Relaxed structures from a DFT study of these cases:
- tetrakis(dimethylamido)hafnium adsorbed on a full inhibitor layer of aniline (bound by aniline + OH* → C6H6N* + H2O; 2.3 per nm²) on hydroxylated monoclinic ZrO2(-111), with 4.5 bridging OH per nm²
- the reaction O-H* + Hf(NMe2)4 → O-Hf(NMe2)3* + HNMe2 (Hf(NMe2)4 = tetrakis(dimethylamido)hafnium) at a full inhibitor layer of aniline (bound by aniline + OH* → C6H6N* + H2O; 2.3 per nm²) on hydroxylated monoclinic ZrO2(-111), with 4.5 bridging OH per nm²
- the reaction [C6H6N]* + Hf(NMe2)4 → NMe2* + [C6H6N]Hf(NMe2)3* (Hf(NMe2)4 = tetrakis(dimethylamido)hafnium) at a full inhibitor layer of aniline (bound by aniline + OH* → C6H6N* + H2O; 2.3 per nm²) on hydroxylated monoclinic ZrO2(-111), with 4.5 bridging OH per nm²
- tetrakis(dimethylamido)hafnium adsorbed on a full inhibitor layer of aniline (bound by aniline + OH* → C6H6N* + H2O; 2.3 per nm²), less one molecule per cell, on hydroxylated monoclinic ZrO2(-111), with 4.5 bridging OH per nm²
- the reaction O-H* + Hf(NMe2)4 → O-Hf(NMe2)3* + HNMe2 (Hf(NMe2)4 = tetrakis(dimethylamido)hafnium) at a full inhibitor layer of aniline (bound by aniline + OH* → C6H6N* + H2O; 2.3 per nm²), less one molecule per cell, on hydroxylated monoclinic ZrO2(-111), with 4.5 bridging OH per nm²
- the reaction [C6H5N]H* + Hf(NMe2)4 → [C6H5N]Hf(NMe2)3* + HNMe2 (Hf(NMe2)4 = tetrakis(dimethylamido)hafnium) at a full inhibitor layer of aniline (bound by aniline + OH* → C6H6N* + H2O; 2.3 per nm²), less one molecule per cell, on hydroxylated monoclinic ZrO2(-111), with 4.5 bridging OH per nm²

They can include metastable forms and reference structures, such as a clean host or a free molecule. Learned potentials proposed many of the starting structures, and made any amorphous part.

A slab (C26H51HfN7O75Zr36), relaxed in r2SCAN+rVV10 with the first 45 atoms held:
196
Lattice="11.9703 0 0 -4.9808 11.1149 0 0 0 32.5" pbc="T T F"
H 0.136 2.003 6.001
H 6.455 5.707 6.001
H 0.808 9.414 6
H 7.439 2.711 6.131
H 1.79 6.416 6.131
H -3.862 10.115 6.135
O -0.314 2.757 6.399
O 6.005 6.461 6.4
O 0.357 10.167 6.4
O 7.946 3.331 6.665
O 2.297 7.037 6.664
O -3.355 10.739 6.665
O 10.665 0.424 7.316
O 5.014 4.129 7.315
O -0.636 7.834 7.316
O 4.149 0.677 7.63
O 8.146 0.699 7.563
Zr 9.684 2.355 7.648
O -1.501 4.382 7.631
O 2.496 4.404 7.561
Zr 4.033 6.059 7.648
O -3.155 8.109 7.562
O 4.819 8.087 7.63
Zr -1.617 9.764 7.648
Zr 3.741 2.632 8.046
Zr -1.91 6.337 8.046
Zr 4.411 10.042 8.046
Zr 6.226 0.108 8.101
Zr 0.575 3.813 8.1
Zr 6.894 7.518 8.101
O 1.751 2.014 8.175
O 8.07 5.719 8.178
O 2.42 9.424 8.178
Zr 0.501 0.4 8.405
Zr 6.821 4.106 8.405
Zr 1.17 7.811 8.405
O 5.89 2.14 8.743
O 0.24 5.845 8.743
O 6.559 9.55 8.743
O -0.659 2.231 9.026
O 5.661 5.936 9.027
O 0.01 9.641 9.027
O 8.57 3.07 9.241
O 2.919 6.775 9.241
O -2.731 10.48 9.241
O 3.798 3.019 9.988
O -1.853 6.727 9.988
O 4.462 10.43 9.991
O 6.681 0.18 10.312
O 1.029 3.882 10.306
O 7.346 7.591 10.307
O 0.249 0.319 10.537
O 6.568 4.021 10.541
O 0.919 7.733 10.54
Zr 5.554 2.031 10.864
Zr -0.1 5.739 10.86
Zr 6.212 9.448 10.87
O 4.25 0.465 11.05
Zr -0.26 2.321 11.125
O -1.403 4.175 11.053
Zr 6.06 6.032 11.133
O 4.913 7.878 11.054
Zr 0.412 9.742 11.143
Zr 8.616 3.54 11.264
Zr 2.965 7.248 11.268
Zr -2.679 10.949 11.265
O 9.75 1.739 11.415
O 4.102 5.44 11.426
O -1.544 9.147 11.429
Zr 8.439 0.162 11.604
Zr 2.783 3.869 11.586
Zr -2.87 7.577 11.585
O 1.812 1.856 11.892
O 8.128 5.571 11.889
O 2.467 9.274 11.906
O 7.301 1.979 12.08
O 1.649 5.691 12.062
O -3.995 9.399 12.058
O 4.542 2.931 12.46
O -1.097 6.658 12.459
O 5.211 10.362 12.463
O -0.186 2.797 13.13
O 6.141 6.522 13.138
O 0.48 10.231 13.168
O 8.938 3.634 13.448
O 3.284 7.332 13.463
O -2.336 11.037 13.48
O 8.126 0.054 13.74
O 2.469 3.767 13.709
O -3.172 7.471 13.708
Zr 1.546 1.757 14.034
Zr 7.859 5.468 14.039
Zr 2.213 9.17 14.06
O 0.244 0.207 14.286
O 6.546 3.905 14.261
Zr 7.708 2.071 14.385
Zr 4.555 3.328 14.429
Zr 2.06 5.769 14.373
Zr -1.097 7.02 14.43
O 0.902 7.606 14.357
Zr -3.589 9.477 14.366
O 6.398 8.894 14.501
Zr 5.221 10.708 14.466
O 5.75 1.482 14.637
Zr -1.252 3.575 14.609
O 0.088 5.177 14.554
Zr 5.085 7.296 14.643
Zr -0.571 10.987 14.689
O 9.786 1.651 14.942
O 4.134 5.348 14.941
O -1.531 9.041 14.995
O 3.299 1.744 15.149
O -2.34 5.417 15.141
O 3.977 9.099 15.148
O 0.404 2.66 15.706
O 6.75 6.379 15.688
O 1.107 10.049 15.723
H 0.94 3.245 16.257
H 0.953 9.433 16.45
N 7.841 2.694 16.475
H 6.659 5.818 16.471
N 2.089 6.056 16.523
N -3.743 9.664 16.511
H 11.546 0.631 16.587
H -0.561 5.777 16.605
H 5.211 2.438 16.692
H 8.785 2.677 16.846
H 3.035 6.03 16.891
H -3.109 8.987 16.929
H 4.014 0.401 17.094
C 6.195 10.859 17.092
C 5.615 3.29 17.233
C 7.049 9.736 17.216
C 7.019 3.438 17.282
C -0.166 6.453 17.351
C 1.233 6.617 17.442
H 9.306 0.656 17.627
C 4.962 10.899 17.747
H -0.873 9.913 17.893
H 1.645 3.682 17.985
H 3.706 3.897 17.977
C 4.775 4.064 18.022
C -1.192 10.958 18.034
C 6.612 8.69 18.054
H -2.283 10.956 18.117
H 6.255 0.877 18.18
H 1.529 1.914 18.166
C 7.527 4.386 18.199
H -2.092 6.799 18.212
H 7.245 7.816 18.164
H 8.603 4.514 18.273
C -1.025 6.975 18.313
C 1.713 7.358 18.543
C 4.539 9.845 18.543
H 2.783 7.514 18.632
C 1.368 2.867 18.681
C 5.389 8.751 18.702
H 0.284 2.964 18.859
C 5.293 5.017 18.891
C 6.679 5.152 18.986
H 3.577 9.88 19.038
H 1.21 10.445 19.026
C 5.862 0.379 19.079
N 4.42 0.467 19.162
H 5.093 7.925 19.34
C -0.528 7.679 19.401
H 4.634 5.603 19.519
C 0.85 7.859 19.505
H 7.106 5.864 19.685
N 2.128 2.949 19.905
H 2.307 5.058 19.888
H 6.333 0.84 19.951
H -1.195 8.079 20.151
H 6.855 10.619 20.297
H 1.258 8.401 20.351
C 1.974 4.238 20.542
Hf 3.201 1.35 20.575
H 0.055 1.21 20.742
H 5.337 3.039 20.797
H 0.921 4.447 20.786
H -3.232 9.05 20.787
C 0.312 0.19 21.03
N 1.751 0.032 21.101
H 2.55 4.282 21.469
C -2.859 9.806 21.498
H -1.769 9.706 21.553
C 5.331 2.812 21.873
H 6.829 11.098 22.002
H 6.328 2.419 22.123
N 4.275 1.874 22.201
H 5.209 3.772 22.397
H -3.262 9.55 22.489
C 4.229 1.544 23.604
H 3.419 0.839 23.799
H 5.17 1.089 23.946
H 4.057 2.436 24.224

A slab (C26H51HfN7O75Zr36), relaxed in r2SCAN+rVV10 with the first 45 atoms held:
196
Lattice="11.9703 0 0 -4.9808 11.1149 0 0 0 32.5" pbc="T T F"
H 0.136 2.003 6.001
H 6.455 5.707 6.001
H 0.808 9.414 6
H 7.439 2.711 6.131
H 1.79 6.416 6.131
H -3.862 10.115 6.135
O -0.314 2.757 6.399
O 6.005 6.461 6.4
O 0.357 10.167 6.4
O 7.946 3.331 6.665
O 2.297 7.037 6.664
O -3.355 10.739 6.665
O 10.665 0.424 7.316
O 5.014 4.129 7.315
O -0.636 7.834 7.316
O 4.149 0.677 7.63
O 8.146 0.699 7.563
Zr 9.684 2.355 7.648
O -1.501 4.382 7.631
O 2.496 4.404 7.561
Zr 4.033 6.059 7.648
O -3.155 8.109 7.562
O 4.819 8.087 7.63
Zr -1.617 9.764 7.648
Zr 3.741 2.632 8.046
Zr -1.91 6.337 8.046
Zr 4.411 10.042 8.046
Zr 6.226 0.108 8.101
Zr 0.575 3.813 8.1
Zr 6.894 7.518 8.101
O 1.751 2.014 8.175
O 8.07 5.719 8.178
O 2.42 9.424 8.178
Zr 0.501 0.4 8.405
Zr 6.821 4.106 8.405
Zr 1.17 7.811 8.405
O 5.89 2.14 8.743
O 0.24 5.845 8.743
O 6.559 9.55 8.743
O -0.659 2.231 9.026
O 5.661 5.936 9.027
O 0.01 9.641 9.027
O 8.57 3.07 9.241
O 2.919 6.775 9.241
O -2.731 10.48 9.241
O 3.797 3.018 9.989
O -1.853 6.726 9.988
O 4.462 10.431 9.991
O 6.681 0.18 10.312
O 1.03 3.882 10.306
O 7.345 7.591 10.307
O 0.249 0.32 10.537
O 6.568 4.021 10.541
O 0.919 7.732 10.54
Zr 5.553 2.032 10.865
Zr -0.098 5.737 10.859
Zr 6.211 9.449 10.87
O 4.25 0.465 11.053
Zr -0.26 2.322 11.127
O -1.403 4.175 11.055
Zr 6.06 6.032 11.132
O 4.913 7.878 11.055
Zr 0.412 9.741 11.14
Zr 8.616 3.54 11.264
Zr 2.965 7.247 11.269
Zr -2.679 10.949 11.264
O 9.751 1.74 11.416
O 4.101 5.44 11.424
O -1.545 9.147 11.425
Zr 8.44 0.163 11.605
Zr 2.784 3.869 11.589
Zr -2.87 7.577 11.583
O 1.81 1.857 11.896
O 8.129 5.57 11.888
O 2.47 9.274 11.905
O 7.303 1.979 12.08
O 1.648 5.69 12.063
O -3.995 9.399 12.057
O 4.542 2.934 12.46
O -1.093 6.661 12.458
O 5.212 10.367 12.463
O -0.189 2.8 13.135
O 6.141 6.52 13.136
O 0.479 10.219 13.164
O 8.939 3.635 13.453
O 3.281 7.33 13.465
O -2.34 11.033 13.477
O 8.129 0.054 13.742
O 2.468 3.766 13.713
O -3.172 7.47 13.705
Zr 1.546 1.758 14.038
Zr 7.858 5.468 14.037
Zr 2.214 9.168 14.058
O 0.243 0.211 14.295
O 6.546 3.903 14.263
Zr 7.708 2.07 14.388
Zr 4.556 3.325 14.434
Zr 2.058 5.765 14.379
Zr -1.096 7.017 14.426
O 0.907 7.605 14.38
Zr -3.591 9.476 14.362
O 6.395 8.895 14.49
Zr 5.22 10.708 14.47
O 5.752 1.471 14.614
Zr -1.251 3.577 14.618
O 0.081 5.184 14.565
Zr 5.085 7.295 14.642
Zr -0.572 10.982 14.679
O 4.14 5.346 14.935
O 9.783 1.658 14.957
O -1.533 9.038 14.995
O 3.303 1.735 15.142
O -2.343 5.42 15.147
O 3.977 9.097 15.147
O 0.422 2.682 15.718
O 6.75 6.378 15.683
O 1.105 10.049 15.719
H 0.956 3.309 16.225
H 0.938 9.417 16.429
N 7.798 2.673 16.489
H 6.662 5.82 16.47
N 2.086 5.978 16.53
N -3.757 9.653 16.507
H 11.535 0.623 16.598
H 5.191 2.285 16.675
H -0.599 5.879 16.686
H 8.738 2.713 16.869
H 3.038 5.902 16.874
H -3.131 8.966 16.922
H 4.056 0.444 17.1
C 6.176 10.843 17.083
C 5.536 3.167 17.204
C 7.025 9.717 17.196
C 6.93 3.394 17.268
C -0.124 6.491 17.444
C 1.284 6.552 17.493
H 9.29 0.641 17.625
H -0.986 9.884 17.749
C 4.941 10.88 17.736
H 3.581 3.667 17.915
C 4.638 3.91 17.96
C 6.58 8.659 18.012
C -1.191 10.94 17.988
H 7.213 7.784 18.116
H -2.276 11.045 18.092
H 6.316 0.738 18.166
C 7.369 4.393 18.166
H 0.882 2.553 18.328
H 8.435 4.581 18.259
H -1.987 6.943 18.395
C -0.906 7.04 18.458
C 4.514 9.818 18.519
C 1.852 7.214 18.602
H 2.933 7.294 18.65
C 5.358 8.717 18.662
C 5.088 4.923 18.799
H 1.229 10.207 18.803
C 6.463 5.136 18.91
C 5.93 0.137 19.003
H 3.551 9.846 19.011
N 4.498 0.27 19.154
H 0.879 1.001 19.17
C 0.912 2.085 19.325
H 5.061 7.884 19.292
H 2.049 4.502 19.446
H 4.389 5.493 19.398
H 6.837 5.892 19.593
C -0.324 7.667 19.551
C 1.067 7.743 19.61
H -0.02 2.366 19.841
H 6.446 0.454 19.914
H -2.795 9.222 19.878
N 2.084 2.478 20.08
H -0.927 8.087 20.344
C 2.071 3.893 20.365
H 5.446 2.829 20.533
H 1.543 8.229 20.455
H 7.579 9.532 20.571
Hf 3.394 1.027 20.7
C -3.32 9.455 20.807
H 1.182 4.184 20.947
H 2.955 4.182 20.939
N -2.817 10.681 21.377
H -3.196 8.599 21.49
C 5.57 2.703 21.618
H 6.611 2.387 21.787
N 4.62 1.74 22.141
H 5.446 3.699 22.069
H 0.313 0.097 22.268
C 1.381 0 22.519
H 1.719 0.984 22.872
H -3.515 10.422 23.368
C 4.766 1.523 23.56
H 5.77 1.149 23.808
H 4.041 0.786 23.91
H 4.614 2.449 24.134

A slab (C18H27N3O75Zr36), relaxed in r2SCAN+rVV10 with the first 45 atoms held:
159
Lattice="11.9703 0 0 -4.9808 11.1149 0 0 0 27.5" pbc="T T F"
H 0.136 2.003 6.001
H 6.455 5.707 6.001
H 0.808 9.414 6
H 7.439 2.711 6.131
H 1.79 6.416 6.131
H -3.862 10.115 6.135
O -0.314 2.757 6.399
O 6.005 6.461 6.4
O 0.357 10.167 6.4
O 7.946 3.331 6.665
O 2.297 7.037 6.664
O -3.355 10.739 6.665
O 10.665 0.424 7.316
O 5.014 4.129 7.315
O -0.636 7.834 7.316
O 4.149 0.677 7.63
O 8.146 0.699 7.563
Zr 9.684 2.355 7.648
O -1.501 4.382 7.631
O 2.496 4.404 7.561
Zr 4.033 6.059 7.648
O -3.155 8.109 7.562
O 4.819 8.087 7.63
Zr -1.617 9.764 7.647
Zr 3.741 2.632 8.046
Zr -1.91 6.337 8.046
Zr 4.411 10.042 8.046
Zr 6.226 0.108 8.101
Zr 0.575 3.813 8.1
Zr 6.894 7.518 8.101
O 1.751 2.014 8.175
O 8.07 5.719 8.178
O 2.42 9.424 8.178
Zr 0.501 0.4 8.405
Zr 6.821 4.106 8.405
Zr 1.17 7.811 8.405
O 5.89 2.14 8.743
O 0.24 5.845 8.743
O 6.559 9.55 8.743
O -0.659 2.231 9.026
O 5.661 5.936 9.027
O 0.01 9.641 9.027
O 8.57 3.07 9.241
O 2.919 6.775 9.241
O -2.731 10.48 9.241
O 3.804 3.031 9.981
O -1.852 6.736 9.986
O 4.462 10.427 9.992
O 6.687 0.185 10.311
O 1.025 3.887 10.306
O 7.347 7.591 10.306
O 0.244 0.321 10.54
O 6.569 4.019 10.544
O 0.919 7.734 10.538
Zr 5.56 2.026 10.853
Zr -0.103 5.745 10.862
Zr 6.217 9.445 10.862
O 4.243 0.467 11.008
O -1.404 4.175 11.042
O 4.915 7.872 11.045
Zr 6.062 6.03 11.137
Zr 0.406 9.743 11.133
Zr -0.272 2.332 11.153
Zr 8.62 3.547 11.268
Zr 2.968 7.247 11.268
Zr -2.684 10.96 11.261
O 9.745 1.735 11.42
O 4.108 5.432 11.439
O -1.541 9.155 11.442
Zr 8.436 0.161 11.605
Zr 2.771 3.87 11.568
Zr -2.868 7.579 11.588
O 1.793 1.872 11.883
O 8.134 5.577 11.889
O 2.466 9.271 11.903
O 7.304 1.985 12.096
O 1.65 5.695 12.06
O -3.996 9.401 12.057
O 4.508 2.876 12.438
O -1.1 6.655 12.455
O 5.208 10.339 12.466
O 6.149 6.545 13.139
O 0.511 10.322 13.136
O -0.212 2.806 13.178
O 8.986 3.65 13.443
O 3.305 7.326 13.459
O -2.334 11.062 13.454
O 8.125 0.06 13.733
O 2.478 3.777 13.693
O -3.171 7.487 13.713
Zr 1.543 1.769 14.028
Zr 7.879 5.464 14.041
Zr 2.222 9.186 14.047
O 6.518 3.939 14.109
O 0.245 0.205 14.277
O 0.913 7.624 14.275
Zr 7.748 2.11 14.363
Zr 4.559 3.321 14.374
Zr 2.068 5.77 14.366
Zr -1.08 7.048 14.428
Zr -3.572 9.496 14.352
Zr 5.227 10.699 14.451
O 0.102 5.189 14.593
Zr 5.092 7.289 14.639
O 6.416 8.893 14.575
O 5.785 1.562 14.736
Zr -1.255 3.605 14.721
Zr -0.55 11.021 14.655
O 9.771 1.614 14.925
O -1.5 9.089 14.936
O 4.145 5.33 14.967
O 3.318 1.737 15.133
O -2.319 5.477 15.121
O 3.976 9.097 15.147
O 0.484 2.644 15.701
O 6.735 6.323 15.724
O 1.099 10.087 15.688
H 0.979 3.163 16.343
N 7.891 3.205 16.283
H 7.243 6.89 16.318
H 7.027 3.734 16.366
N 2.089 6.199 16.501
H 1.011 9.511 16.462
N -3.634 9.65 16.504
H 11.514 0.469 16.563
H -0.543 5.845 16.767
H 10.34 2.267 16.895
H 3.03 6.246 16.878
H -2.875 9.128 16.932
C -0.166 6.755 17.215
C 1.227 6.979 17.238
C 6.262 10.721 17.168
C 8.701 3.6 17.32
C 7.22 9.69 17.309
C 10.015 3.111 17.487
H 9.371 0.432 17.81
H -2.096 7.322 17.908
C -1.041 7.575 17.919
C 5.096 10.731 17.928
C 1.685 8.053 18.031
H 2.75 8.257 18.067
H 7.251 4.957 18.157
C 8.258 4.563 18.257
C 6.956 8.7 18.277
H 7.684 7.907 18.433
C -1.145 3.555 18.534
H -0.154 3.127 18.642
C -0.579 8.653 18.663
C 0.799 8.867 18.724
C 4.845 9.73 18.857
C 5.792 8.723 19.032
H -1.265 9.292 19.205
C 9.069 4.983 19.294
H 1.19 9.692 19.31
C -1.601 4.493 19.442
H 3.946 9.75 19.461
H 5.624 7.946 19.77
H 8.687 5.711 20.002
H -0.97 4.839 20.251

A slab (C26H51HfN7O75Zr36), relaxed in r2SCAN+rVV10 with the first 45 atoms held:
196
Lattice="11.9703 0 0 -4.9808 11.1149 0 0 0 32.5" pbc="T T F"
H 0.136 2.003 6.001
H 6.455 5.707 6.001
H 0.808 9.414 6
H 7.439 2.711 6.131
H 1.79 6.416 6.131
H -3.862 10.115 6.135
O -0.314 2.757 6.399
O 6.005 6.461 6.4
O 0.357 10.167 6.4
O 7.946 3.331 6.665
O 2.297 7.037 6.664
O -3.355 10.739 6.665
O 10.665 0.424 7.316
O 5.014 4.129 7.315
O -0.636 7.834 7.316
O 4.149 0.677 7.63
O 8.146 0.699 7.563
Zr 9.684 2.355 7.648
O -1.501 4.382 7.631
O 2.496 4.404 7.561
Zr 4.033 6.059 7.648
O -3.155 8.109 7.562
O 4.819 8.087 7.63
Zr -1.617 9.764 7.648
Zr 3.741 2.632 8.046
Zr -1.91 6.337 8.046
Zr 4.411 10.042 8.046
Zr 6.226 0.108 8.101
Zr 0.575 3.813 8.1
Zr 6.894 7.518 8.101
O 1.751 2.014 8.175
O 8.07 5.719 8.178
O 2.42 9.424 8.178
Zr 0.501 0.4 8.405
Zr 6.821 4.106 8.405
Zr 1.17 7.811 8.405
O 5.89 2.14 8.743
O 0.24 5.845 8.743
O 6.559 9.55 8.743
O -0.659 2.231 9.026
O 5.661 5.936 9.027
O 0.01 9.641 9.027
O 8.57 3.07 9.241
O 2.919 6.775 9.241
O -2.731 10.48 9.241
O 3.795 3.01 10.011
O -1.835 6.751 9.965
O 4.471 10.443 9.979
O 6.67 0.214 10.325
O 1.045 3.876 10.325
O 7.348 7.605 10.29
O 0.257 0.333 10.541
O 6.557 4.009 10.541
O 0.912 7.717 10.546
Zr -0.08 5.729 10.845
Zr 6.228 9.45 10.839
Zr 5.529 2.044 10.901
O 4.231 0.463 11.031
O -1.4 4.165 11.006
O 4.915 7.884 11.02
Zr 6.051 6.025 11.108
Zr -0.268 2.342 11.161
Zr 8.628 3.548 11.248
Zr 0.405 9.75 11.178
Zr 2.969 7.253 11.251
Zr -2.68 10.97 11.294
O 9.739 1.743 11.407
O 4.107 5.429 11.427
Zr -2.874 7.584 11.537
O -1.539 9.151 11.484
Zr 8.416 0.176 11.573
Zr 2.815 3.836 11.642
O 8.125 5.576 11.83
O 2.486 9.292 11.829
O 1.775 1.865 11.95
O 7.298 2.006 12.129
O 1.673 5.657 12.081
O -3.997 9.426 12.069
O -1.183 6.541 12.393
O 5.229 10.377 12.414
O 4.534 2.881 12.547
O 6.152 6.525 13.09
O -0.234 2.812 13.201
O 0.524 10.351 13.167
O 8.952 3.657 13.425
O 3.335 7.377 13.415
O -3.16 7.49 13.641
O -2.332 11.098 13.557
O 8.096 0.04 13.687
O 2.486 3.775 13.795
O 0.837 7.636 13.818
Zr 7.886 5.488 13.963
Zr 2.221 9.162 13.981
Zr 1.47 1.801 14.099
Zr 7.739 2.091 14.324
O 6.552 3.938 14.31
Zr 2.031 5.843 14.281
Zr -1.07 7.049 14.313
Zr -3.573 9.447 14.375
Zr 5.242 10.689 14.358
O 0.284 0.163 14.521
O 6.431 8.886 14.479
Zr 4.565 3.397 14.604
Zr 5.117 7.296 14.6
O 0.133 5.295 14.719
O 9.798 1.544 14.775
Zr -1.338 3.58 14.78
Zr -0.541 10.988 14.805
O 5.792 1.552 14.888
O 4.146 5.42 14.889
O -1.469 9.049 14.948
O -2.324 5.501 15.076
O 4.03 9.14 15.128
O 3.19 1.737 15.394
O 6.821 6.389 15.615
O 1.14 9.852 15.604
O 0.365 2.731 15.702
H 7.39 7.074 16.012
N 8.587 3.205 16.196
N 2.184 7.065 16.159
H 2.975 7.704 16.225
H 8.21 4.138 16.343
H 1.001 9.296 16.38
N -3.614 8.802 16.471
H 0.765 2.48 16.61
H -2.644 8.565 16.644
H 8.921 0.611 16.94
H 2.386 4.312 17.022
H 0.112 5.56 16.986
H 5.743 9.321 16.979
N 4.415 3.629 17.079
H 5.968 5.062 17.106
H 3.581 5.571 17.225
H -3.788 11.068 17.243
H 1.59 11.09 17.232
N 4.423 0.03 17.252
C 1.489 7.182 17.338
H 11.623 0.765 17.485
C 8.828 2.697 17.481
H 6.465 3.416 17.52
C 3.346 4.548 17.505
H 5.905 1.525 17.602
Hf 3.406 1.854 17.622
C 5.669 4.149 17.627
C 7.624 8.451 17.59
C 0.413 6.333 17.683
C 6.254 8.737 17.735
H -0.696 9.049 17.698
C 5.746 0.449 17.759
C 8.989 1.328 17.751
C 0.661 0.644 17.904
N 1.349 1.928 17.987
H 2.66 8.846 18.046
H -2.165 9.983 17.972
C -1.078 10.02 18.036
C 1.861 8.155 18.3
H -0.367 3.081 18.439
H 8.719 4.64 18.4
H -2.668 7.498 18.546
C 8.871 3.578 18.581
H 3.208 4.51 18.596
C 8.242 7.724 18.63
H 5.564 4.391 18.691
H 5.836 0.248 18.827
C 5.545 8.274 18.837
H 0.548 0.163 18.886
C 0.619 2.839 18.86
C -0.197 6.424 18.927
H 4.487 8.488 18.919
C 9.199 0.873 19.046
H 1.165 3.771 19.005
H -0.807 10.132 19.09
H -0.994 5.726 19.166
H 4.351 10.925 19.216
C 1.252 8.224 19.541
N 3.879 1.864 19.644
H 5.894 2.532 19.631
C 7.528 7.277 19.728
H 0.439 2.39 19.844
C 6.165 7.536 19.84
C 9.068 3.115 19.872
C 0.215 7.357 19.874
C 9.243 1.756 20.118
H 2.051 0.943 20.194
C 5.108 2.237 20.322
H 1.584 8.974 20.252
H 8.04 6.715 20.502
C 2.965 1.331 20.642
H 9.084 3.823 20.694
H 5.597 7.177 20.689
H -0.262 7.411 20.844
H 5.501 1.4 20.922
H 4.942 3.072 21.02
H 9.403 1.393 21.125
H 3.433 0.502 21.197
H 2.683 2.091 21.386
